Relaxed surfaces of Os2Ga5Si (Cmm2)

Miller indices refer to the conventional cell with roughly a = 9.0 Å, b = 9.1 Å, c = 6.8 Å. A slab's termination, or an adsorbate's site, needn't be the most stable one. Unless it was free, the lattice is the bulk crystal's, which may come from another functional.

A (201) slab (30 Ga, 12 Os and 6 Si atoms), relaxed in r2SCAN with the first 16 atoms held:
48
Lattice="9.2919 0 0 4.7779 7.9694 0 0 0 24.8936" pbc="T T F"
Ga 8.83 3.369 10.962
Ga 7.429 5.841 10.962
Os 6.253 3.542 11.285
Os 3.111 0.089 11.986
Ga 7.03 1.351 11.979
Os 1.676 2.622 11.986
Ga 4.773 5.335 11.979
Si 4.233 2.398 12.06
Ga 0.566 0.32 12.263
Os 12.5 7.08 12.605
Ga 11.315 4.848 12.946
Ga 9.976 7.212 12.946
Ga 6.744 3.82 13.698
Si 3.115 1.765 13.932
Ga 9.462 2.728 13.896
Ga 7.205 6.713 13.896
Ga 4.097 0.599 7.502
Ga 2.621 3.206 7.502
Os 1.591 0.901 7.594
Ga 9.168 2.686 7.892
Ga 7.018 6.482 7.892
Si 13.499 7.646 7.921
Ga 9.872 5.591 8.27
Os 12.427 5.469 8.408
Os 11.081 7.846 8.408
Os 7.791 4.413 8.943
Ga 6.703 2.181 8.973
Ga 5.317 4.628 8.973
Ga 1.937 1.097 9.929
Ga 4.633 0.043 10.12
Ga 2.419 3.951 10.12
Si 12.157 6.886 10.282
Ga 7.412 0.603 14.737
Ga 4.329 6.046 14.737
Os 11.038 6.252 15.153
Os 7.92 2.825 15.722
Os 6.495 5.341 15.722
Si 8.983 5.088 15.874
Ga 4.908 0.119 16.051
Ga 2.625 4.148 16.051
Os 3.162 1.791 16.217
Ga 5.335 3.022 16.188
Ga 10.084 2.087 16.555
Ga 6.975 7.576 16.555
Ga 12.174 6.895 17.383
Ga 7.249 1.478 17.682
Ga 4.995 5.457 17.682
Si 7.744 4.387 17.855

A (201) slab (60 Ga, 24 Os and 12 Si atoms), relaxed in r2SCAN with the first 38 atoms held:
96
Lattice="9.2919 0 0 -0.2638 15.9389 0 0 0 25.6949" pbc="T T F"
Ga 9.187 2.691 10.926
Ga 2.152 6.676 10.926
Ga 4.409 10.66 10.926
Ga 6.666 14.645 10.926
Si 2.841 3.654 10.962
Si 7.355 11.624 10.962
Ga 7.16 4.838 11.763
Ga 8.56 7.31 11.763
Ga 2.382 12.808 11.763
Ga 3.782 15.28 11.763
Os 5.984 7.137 12.086
Os 1.206 15.107 12.086
Os 6.185 0.087 12.787
Ga 2.247 1.359 12.78
Os 7.619 2.62 12.787
Ga 4.504 5.344 12.78
Os 1.407 8.057 12.787
Ga 6.761 9.328 12.78
Os 2.841 10.59 12.787
Ga 9.018 13.313 12.78
Si 8.742 0.312 12.861
Si 3.964 8.281 12.861
Ga 5.074 2.389 13.065
Ga 0.296 10.359 13.065
Os 2.938 3.599 13.406
Os 7.452 11.568 13.406
Ga 0.415 3.467 13.747
Ga 1.754 5.831 13.747
Ga 4.929 11.437 13.747
Ga 6.268 13.8 13.747
Ga 6.475 6.859 14.499
Ga 1.697 14.828 14.499
Si 7.624 0.945 14.733
Ga 6.936 3.966 14.697
Ga -0.099 7.951 14.697
Si 2.846 8.914 14.733
Ga 2.158 11.936 14.697
Ga 4.415 15.92 14.697
Si 1.682 14.873 7.626
Ga 8.638 2.108 8.268
Ga 2.38 7.447 8.301
Ga 3.857 10.024 8.298
Ga 6.923 15.451 8.269
Os 6.149 1.811 8.4
Os 1.344 9.737 8.404
Si 3.988 3.022 8.642
Si 8.48 10.971 8.628
Ga 6.779 4.207 8.665
Ga 8.909 7.962 8.658
Ga 4.48 0.105 8.81
Ga 1.959 12.047 8.797
Ga 0.35 5.07 9.092
Ga 4.862 13.032 9.082
Os 1.554 2.801 9.171
Os 2.904 5.186 9.182
Os 6.061 10.791 9.177
Os 7.409 13.174 9.168
Os 2.7 14.26 9.576
Ga 5.079 6.074 9.742
Os 7.553 6.252 9.743
Ga 6.439 8.47 9.752
Ga 1.794 0.567 9.966
Ga 0.174 14.094 9.964
Ga 6.499 1.618 10.734
Ga 1.694 9.533 10.734
Ga 2.637 2.111 15.534
Ga 4.075 4.637 15.505
Ga 7.137 10.064 15.515
Ga 8.566 12.596 15.546
Os 1.453 4.432 15.937
Os 5.977 12.411 15.951
Os 6.267 5.335 16.535
Si 8.697 5.605 16.474
Os 7.684 7.826 16.541
Os 1.446 13.304 16.518
Os 2.869 15.824 16.513
Si 3.911 13.571 16.608
Ga 0.119 2.591 16.849
Ga 0.259 15.628 16.843
Ga 2.412 6.506 16.864
Ga 4.651 10.55 16.872
Ga 6.826 14.522 16.859
Os 7.66 0.927 17.037
Os 2.918 8.87 17.018
Ga 5.124 7.638 17.11
Ga 5.273 0.701 17.339
Ga 1.901 11.046 17.333
Ga 6.771 3.139 17.434
Ga 0.563 8.479 17.419
Ga 2.481 3.546 18.159
Ga 7.249 11.995 18.174
Ga 4.588 4.949 18.288
Ga 7.167 9.465 18.293
Ga 2.223 1.036 18.546
Ga -0.006 13.475 18.552
Si 2.617 14.309 18.674

A (021) slab (30 Ga, 12 Os and 6 Si atoms), relaxed in r2SCAN with the first 16 atoms held:
48
Lattice="9.1478 0 0 -4.5739 8.0882 0 0 0 24.8394" pbc="T T F"
Si -1.135 4.221 10.965
Si 1.135 4.221 10.965
Os 0 1.926 11.154
Ga 4.574 7.557 11.533
Os 3.088 5.437 11.8
Os 6.06 5.437 11.8
Ga 2.287 1.489 11.866
Ga 6.861 1.489 11.866
Ga 4.574 3.379 12.034
Os 4.574 0.981 12.529
Ga -1.417 6.947 12.837
Ga 1.417 6.947 12.837
Ga 0 2.324 13.57
Ga -2.287 4.19 13.722
Ga 2.287 4.19 13.722
Ga 4.574 5.948 13.875
Si -3.012 6.637 7.282
Si 3.012 6.637 7.282
Os 4.574 4.924 7.424
Ga 4.574 2.199 7.535
Ga -2.229 3.973 7.789
Ga 2.229 3.973 7.789
Ga 0 5.971 7.938
Os -1.41 8.059 8.105
Os 1.41 8.059 8.105
Ga 1.428 1.58 8.844
Ga 7.72 1.58 8.844
Os 0 3.688 8.87
Ga 4.574 4.957 9.778
Ga -2.321 6.768 9.89
Ga 2.321 6.768 9.89
Ga 4.574 0.577 10.09
Si 3.177 1.352 14.578
Si 5.971 1.352 14.578
Os 0 7.482 15.034
Os -1.52 2.753 15.532
Os 1.52 2.753 15.532
Ga 0 4.932 15.47
Ga 0 0.599 15.816
Ga -2.243 6.983 15.986
Ga 2.243 6.983 15.986
Os 4.574 6.266 16.237
Ga 3.124 4.339 16.45
Ga 6.024 4.339 16.45
Ga 4.574 0.557 17.323
Ga 2.236 1.393 17.58
Ga 6.911 1.393 17.58
Ga 0 2.611 17.781

A (110) slab (40 Ga, 16 Os and 8 Si atoms), relaxed in r2SCAN:
64
Lattice="6.6669 0 0 0 12.9449 0 0 0 27.3249" pbc="T T F"
Ga 5.694 0.016 7.169
Ga 5.648 6.492 7.183
Ga 5.038 4.047 8.013
Ga 5.053 10.538 8.008
Ga 1.635 3.828 8.219
Ga 1.633 10.304 8.224
Os 6.483 2.072 8.337
Os 6.482 8.541 8.34
Ga 1.701 0.54 8.684
Ga 1.696 7.006 8.682
Si 4.753 0.907 9.438
Os 3.36 5.32 9.421
Os 3.358 11.791 9.423
Si 4.757 7.382 9.452
Ga 0.034 3.075 10.447
Ga 3.31 3.093 10.361
Ga 0.03 9.547 10.448
Ga 3.309 9.564 10.359
Si 4.855 5.424 11.335
Ga 1.695 5.526 11.312
Si 4.854 11.897 11.333
Ga 1.694 11.999 11.31
Os 3.436 0.957 11.472
Os 3.436 7.428 11.475
Ga 1.567 2.227 12.647
Os 6.581 4.304 12.565
Ga 1.566 8.7 12.648
Os 6.58 10.776 12.563
Ga 5.09 2.221 12.697
Ga 5.088 8.694 12.701
Ga 0.075 0.004 13.662
Ga 3.34 0.005 13.661
Ga 0.075 6.477 13.663
Ga 3.34 6.475 13.664
Ga 5.09 4.259 14.628
Ga 5.088 10.732 14.624
Ga 1.567 4.254 14.678
Ga 1.566 10.726 14.677
Os 6.581 2.177 14.76
Os 6.58 8.649 14.762
Os 3.436 11.997 15.85
Os 3.436 5.524 15.853
Ga 1.695 0.955 16.013
Si 4.855 1.057 15.99
Ga 1.694 7.426 16.015
Si 4.854 7.528 15.992
Ga 0.034 3.406 16.878
Ga 0.03 9.879 16.877
Ga 3.31 3.387 16.964
Ga 3.309 9.861 16.966
Os 3.36 1.161 17.903
Si 4.753 5.573 17.887
Os 3.358 7.634 17.902
Si 4.757 12.044 17.873
Ga 1.701 5.941 18.641
Ga 1.696 12.419 18.643
Os 6.483 4.408 18.988
Os 6.482 10.884 18.985
Ga 1.635 2.653 19.106
Ga 1.633 9.122 19.101
Ga 5.038 2.433 19.312
Ga 5.053 8.888 19.317
Ga 5.648 12.933 20.142
Ga 5.694 6.464 20.156
